Relaxed structures: Fm-3m MgO(100) on F-43m ScNiBi(110)

6 cells of MgO(100) on 2 of ScNiBi(110), with [011] along [001]; the film is strained by +4.7% and −1.3% in the plane and −0.8% along its normal. The learned potential PET-MAD placed the film on the substrate, for up to three pairs of terminations. DFT then relaxed up to 6 Å on each side of the interface, with the rest of the substrate held and the rest of the film rigid, and the same atoms of each slab alone.

The interface (22 Bi, 54 Mg, 22 Ni, 54 O and 22 Sc atoms), relaxed in r2SCAN+rVV10:
174
Lattice="0 6.1952 0 -8.7614 0 0 0 0 56" pbc="T T F"
Bi -8.761 3.163 7.264
Bi -4.38 3.163 7.264
Sc -4.384 0.108 7.57
Sc -0.003 0.108 7.57
Ni -6.57 1.647 7.641
Ni -2.189 1.647 7.641
Sc -6.569 3.093 9.588
Sc -2.188 3.093 9.588
Ni -4.38 4.637 9.631
Ni 0 4.637 9.631
Bi -6.574 6.178 9.668
Bi -2.193 6.178 9.668
Sc -4.381 0.001 11.834
Sc 0 0.001 11.834
Ni -6.57 1.552 11.839
Ni -2.189 1.552 11.839
Bi -4.381 3.099 11.821
Bi 0 3.099 11.821
Bi -6.571 0 14.005
Bi -2.19 0 14.005
Sc -6.571 3.098 14.005
Sc -2.19 3.098 14.005
Ni -4.381 4.646 14.005
Ni 0 4.646 14.005
Sc -4.381 0 16.195
Sc 0 0 16.195
Ni -6.571 1.549 16.195
Ni -2.19 1.549 16.195
Bi -4.381 3.098 16.195
Bi 0 3.098 16.195
Bi -6.571 0 18.386
Bi -2.19 0 18.386
Sc -6.571 3.098 18.386
Sc -2.19 3.098 18.386
Ni -4.381 4.646 18.386
Ni 0 4.646 18.386
Sc -4.381 0 20.576
Sc 0 0 20.576
Ni -6.571 1.549 20.576
Ni -2.19 1.549 20.576
Bi -4.381 3.098 20.576
Bi 0 3.098 20.576
Bi -6.571 0 22.766
Bi -2.19 0 22.766
Sc -6.571 3.098 22.766
Sc -2.19 3.098 22.766
Ni -4.381 4.646 22.766
Ni 0 4.646 22.766
Ni -2.19 1.544 24.94
Bi -8.758 3.095 24.943
Bi -4.384 3.095 24.943
Sc -8.744 0.006 24.97
Sc -4.399 0.006 24.969
Ni -6.571 1.527 24.965
Sc -6.571 3.055 27.125
Sc -2.191 3.104 27.114
Ni -4.375 4.67 27.089
Ni -0.007 4.67 27.089
Bi -2.191 6.154 27.127
Bi -6.571 6.133 27.237
Ni -2.191 1.644 29.103
Ni -6.572 1.544 29.252
Bi -8.733 3.174 29.312
Bi -4.41 3.174 29.312
Sc -4.219 0.076 29.52
Sc -0.164 0.076 29.52
O -3.71 6.186 31.701
O -0.677 6.186 31.701
Mg -2.194 1.617 31.967
Mg -2.194 4.542 32.011
Mg -7.992 1.601 32.097
Mg -5.157 1.601 32.097
Mg -8.004 4.564 32.076
Mg -5.145 4.564 32.075
O -6.574 6.178 32.095
O -6.574 3.087 32.217
O -3.643 3.078 32.225
O -0.745 3.078 32.225
O -2.194 1.465 34.145
O -2.194 4.694 34.141
O -8.05 1.501 34.191
O -5.1 1.501 34.191
Mg -6.574 3.086 34.209
Mg -3.648 3.075 34.189
Mg -0.74 3.075 34.189
O -8.053 4.659 34.188
O -5.096 4.659 34.188
Mg -6.574 6.174 34.161
Mg -3.656 6.179 34.19
Mg -0.732 6.179 34.19
Mg -8.035 1.519 36.26
Mg -5.114 1.519 36.26
Mg -2.194 1.518 36.257
O -6.575 3.079 36.261
O -3.644 3.078 36.254
O -0.743 3.078 36.254
Mg -8.036 4.636 36.26
Mg -5.113 4.637 36.26
Mg -2.194 4.637 36.257
O -6.575 6.175 36.271
O -3.651 6.175 36.274
O -0.737 6.175 36.274
O -8.035 1.528 38.341
O -5.114 1.528 38.341
O -2.194 1.528 38.341
Mg -6.575 3.077 38.341
Mg -3.654 3.077 38.341
Mg -0.734 3.077 38.341
O -8.035 4.626 38.341
O -5.114 4.626 38.341
O -2.194 4.626 38.341
Mg -6.575 6.175 38.341
Mg -3.654 6.175 38.341
Mg -0.734 6.175 38.341
Mg -8.035 1.528 40.417
Mg -5.114 1.528 40.417
Mg -2.194 1.528 40.417
O -6.575 3.077 40.417
O -3.654 3.077 40.417
O -0.734 3.077 40.417
Mg -8.035 4.626 40.417
Mg -5.114 4.626 40.417
Mg -2.194 4.626 40.417
O -6.575 6.175 40.417
O -3.654 6.175 40.417
O -0.734 6.175 40.417
O -8.035 1.528 42.493
O -5.114 1.528 42.493
O -2.194 1.528 42.493
Mg -6.575 3.077 42.493
Mg -3.654 3.077 42.493
Mg -0.734 3.077 42.493
O -8.035 4.626 42.493
O -5.114 4.626 42.493
O -2.194 4.626 42.493
Mg -6.575 6.175 42.493
Mg -3.654 6.175 42.493
Mg -0.734 6.175 42.493
Mg -8.037 1.528 44.571
Mg -5.117 1.528 44.571
Mg -2.196 1.528 44.571
O -6.577 3.076 44.556
O -3.656 3.076 44.556
O -0.736 3.076 44.556
Mg -8.037 4.626 44.571
Mg -5.117 4.626 44.571
Mg -2.196 4.626 44.571
O -6.577 6.174 44.556
O -3.656 6.174 44.556
O -0.736 6.174 44.556
O -8.038 1.528 46.629
O -5.118 1.528 46.629
O -2.197 1.528 46.629
Mg -6.577 3.077 46.647
Mg -3.656 3.077 46.647
Mg -0.736 3.077 46.647
O -8.038 4.625 46.629
O -5.118 4.625 46.629
O -2.197 4.625 46.629
Mg -6.577 6.175 46.647
Mg -3.656 6.175 46.647
Mg -0.736 6.175 46.647
Mg -8.038 1.528 48.714
Mg -5.117 1.528 48.714
Mg -2.197 1.528 48.714
O -6.577 3.076 48.735
O -3.657 3.076 48.735
O -0.736 3.076 48.735
Mg -8.038 4.625 48.714
Mg -5.117 4.625 48.714
Mg -2.197 4.625 48.714
O -6.577 6.174 48.735
O -3.657 6.174 48.735
O -0.736 6.174 48.735

The strained slab of Fm-3m MgO(100) alone (54 Mg and 54 O atoms), relaxed in r2SCAN+rVV10:
108
Lattice="0 6.1952 0 -8.7614 0 0 0 0 30.24" pbc="T T F"
Mg -8.034 1.483 6.826
Mg -5.114 1.483 6.826
Mg -2.193 1.483 6.826
O -6.574 3.032 6.783
O -3.653 3.032 6.783
O -0.733 3.032 6.783
Mg -8.034 4.58 6.826
Mg -5.114 4.58 6.826
Mg -2.193 4.58 6.826
O -6.574 6.129 6.783
O -3.653 6.129 6.783
O -0.733 6.129 6.783
O -8.034 1.483 8.89
O -5.114 1.483 8.89
O -2.193 1.483 8.89
Mg -6.574 3.032 8.882
Mg -3.653 3.032 8.882
Mg -0.733 3.032 8.882
O -8.034 4.58 8.89
O -5.114 4.58 8.89
O -2.193 4.58 8.89
Mg -6.574 6.129 8.882
Mg -3.653 6.129 8.882
Mg -0.733 6.129 8.882
Mg -8.034 1.483 10.966
Mg -5.113 1.483 10.966
Mg -2.193 1.483 10.966
O -6.574 3.032 10.965
O -3.653 3.032 10.965
O -0.733 3.032 10.965
Mg -8.034 4.58 10.966
Mg -5.113 4.58 10.966
Mg -2.193 4.58 10.966
O -6.574 6.129 10.965
O -3.653 6.129 10.965
O -0.733 6.129 10.965
O -8.034 1.483 13.044
O -5.113 1.483 13.044
O -2.193 1.483 13.044
Mg -6.573 3.032 13.044
Mg -3.653 3.032 13.044
Mg -0.732 3.032 13.044
O -8.034 4.58 13.044
O -5.113 4.58 13.044
O -2.193 4.58 13.044
Mg -6.573 6.129 13.044
Mg -3.653 6.129 13.044
Mg -0.732 6.129 13.044
Mg -8.034 1.483 15.12
Mg -5.113 1.483 15.12
Mg -2.193 1.483 15.12
O -6.573 3.032 15.12
O -3.653 3.032 15.12
O -0.732 3.032 15.12
Mg -8.034 4.58 15.12
Mg -5.113 4.58 15.12
Mg -2.193 4.58 15.12
O -6.573 6.129 15.12
O -3.653 6.129 15.12
O -0.732 6.129 15.12
O -8.034 1.483 17.196
O -5.113 1.483 17.196
O -2.193 1.483 17.196
Mg -6.573 3.032 17.196
Mg -3.653 3.032 17.196
Mg -0.732 3.032 17.196
O -8.034 4.58 17.196
O -5.113 4.58 17.196
O -2.193 4.58 17.196
Mg -6.573 6.129 17.196
Mg -3.653 6.129 17.196
Mg -0.732 6.129 17.196
Mg -8.036 1.482 19.274
Mg -5.116 1.482 19.274
Mg -2.195 1.482 19.274
O -6.575 3.031 19.259
O -3.655 3.031 19.259
O -0.735 3.031 19.259
Mg -8.036 4.58 19.274
Mg -5.116 4.58 19.274
Mg -2.195 4.58 19.274
O -6.575 6.128 19.259
O -3.655 6.128 19.259
O -0.735 6.128 19.259
O -8.037 1.482 21.333
O -5.116 1.482 21.333
O -2.196 1.482 21.333
O -8.037 4.58 21.333
O -5.116 4.58 21.333
O -2.196 4.58 21.333
Mg -6.575 3.032 21.35
Mg -3.655 3.032 21.35
Mg -0.734 3.032 21.35
Mg -6.575 6.129 21.35
Mg -3.655 6.129 21.35
Mg -0.734 6.129 21.35
Mg -8.036 1.482 23.418
Mg -5.116 1.482 23.418
Mg -2.195 1.482 23.418
O -6.576 3.031 23.439
O -3.655 3.031 23.439
O -0.735 3.031 23.439
Mg -8.036 4.58 23.418
Mg -5.116 4.58 23.418
Mg -2.195 4.58 23.418
O -6.576 6.129 23.439
O -3.655 6.129 23.439
O -0.735 6.129 23.439
